Relaxed crystal structures

Mg2SiB6 (P6/mmm), relaxed in r2SCAN:
{"group": "P6/mmm", "cell": {"a": 3.035, "c": 10.256}, "sites": [["Si", "1a", 0, 0, 0], ["Mg", "2e", 0, 0, 0.3355], ["B", "4h", "1/3", "2/3", 0.1558], ["B", "2d", "1/3", "2/3", 0.5]]}

Mg2SiB2 (P-6m2), relaxed in r2SCAN:
{"group": "P-6m2", "cell": {"a": 3.109, "c": 7.634}, "sites": [["Mg", "2g", 0, 0, 0.2183], ["B", "1c", "1/3", "2/3", 0], ["B", "1e", "2/3", "1/3", 0], ["Si", "1d", "1/3", "2/3", 0.5]]}

Mg4Ga2SiB2 (P-6m2), relaxed in r2SCAN:
{"group": "P-6m2", "cell": {"a": 3.134, "c": 16.527}, "sites": [["Mg", "2g", 0, 0, 0.1002], ["Mg", "2g", 0, 0, 0.3714], ["Ga", "2h", "1/3", "2/3", 0.2374], ["B", "1c", "1/3", "2/3", 0], ["B", "1e", "2/3", "1/3", 0], ["Si", "1d", "1/3", "2/3", 0.5]]}

Cr2Al4SiB2 (Cmmm), relaxed in r2SCAN:
{"group": "Cmmm", "cell": {"a": 2.849, "b": 27.431, "c": 2.841}, "sites": [["Si", "2a", 0, 0, 0], ["Al", "4j", 0, 0.4303, 0.5], ["Al", "4i", 0, 0.1459, 0], ["Cr", "4j", 0, 0.2919, 0.5], ["B", "4i", 0, 0.2319, 0]]}

Mg2AlSiB4 (P-6m2), relaxed in r2SCAN:
{"group": "P-6m2", "cell": {"a": 3.052, "c": 10.892}, "sites": [["Al", "1a", 0, 0, 0], ["Mg", "2g", 0, 0, 0.3046], ["B", "2h", "1/3", "2/3", 0.1421], ["B", "2i", "2/3", "1/3", 0.1456], ["Si", "1d", "1/3", "2/3", 0.5]]}

Li4SiB2 (P-6m2), relaxed in r2SCAN:
{"group": "P-6m2", "cell": {"a": 2.978, "c": 12.709}, "sites": [["Li", "2g", 0, 0, 0.1158], ["Li", "2i", "2/3", "1/3", 0.3453], ["B", "1c", "1/3", "2/3", 0], ["B", "1e", "2/3", "1/3", 0], ["Si", "1b", 0, 0, 0.5]]}

Mg4HgSiB4 (P-6m2), relaxed in r2SCAN:
{"group": "P-6m2", "cell": {"a": 3.132, "c": 15.752}, "sites": [["Si", "1c", "1/3", "2/3", 0], ["Mg", "2g", 0, 0, 0.1372], ["B", "2h", "1/3", "2/3", 0.2439], ["B", "2i", "2/3", "1/3", 0.243], ["Mg", "2g", 0, 0, 0.3479], ["Hg", "1d", "1/3", "2/3", 0.5]]}

Mg7Si2B10 (P-6m2), relaxed in r2SCAN:
{"group": "P-6m2", "cell": {"a": 3.086, "c": 25.897}, "sites": [["Mg", "1a", 0, 0, 0], ["Mg", "2g", 0, 0, 0.1319], ["Mg", "2g", 0, 0, 0.3003], ["Mg", "2g", 0, 0, 0.4329], ["Si", "2h", "1/3", "2/3", 0.2163], ["B", "2h", "1/3", "2/3", 0.0672], ["B", "2i", "2/3", "1/3", 0.0676], ["B", "2h", "1/3", "2/3", 0.3648], ["B", "2i", "2/3", "1/3", 0.3649], ["B", "1d", "1/3", "2/3", 0.5], ["B", "1f", "2/3", "1/3", 0.5]]}

Mg7Si2B10 (Pmn21), relaxed in r2SCAN:
{"group": "Pmn2_1", "cell": {"a": 3.087, "b": 25.912, "c": 5.368}, "sites": [["Mg", "2a", 0, 0.0001, -0.0016], ["Mg", "2a", 0, 0.1345, 0.0028], ["Mg", "2a", 0, 0.2979, 0.0038], ["Mg", "2a", 0, 0.433, 0.0003], ["Mg", "2a", 0, 0.5669, 0.0002], ["Mg", "2a", 0, 0.6964, 0.9983], ["Mg", "2a", 0, 0.8711, 0.9973], ["Si", "2a", 0, 0.2164, 0.3991], ["Si", "2a", 0, 0.7836, 0.2855], ["B", "2a", 0, 0.0669, 0.3303], ["B", "2a", 0, 0.0674, 0.667], ["B", "2a", 0, 0.3653, 0.3314], ["B", "2a", 0, 0.3652, 0.6683], ["B", "2a", 0, 0.5, 0.3345], ["B", "2a", 0, 0.5, 0.6669], ["B", "2a", 0, 0.6353, 0.3339], ["B", "2a", 0, 0.6351, 0.6656], ["B", "2a", 0, 0.9322, 0.6644], ["B", "2a", 0, 0.9325, 0.3325]]}
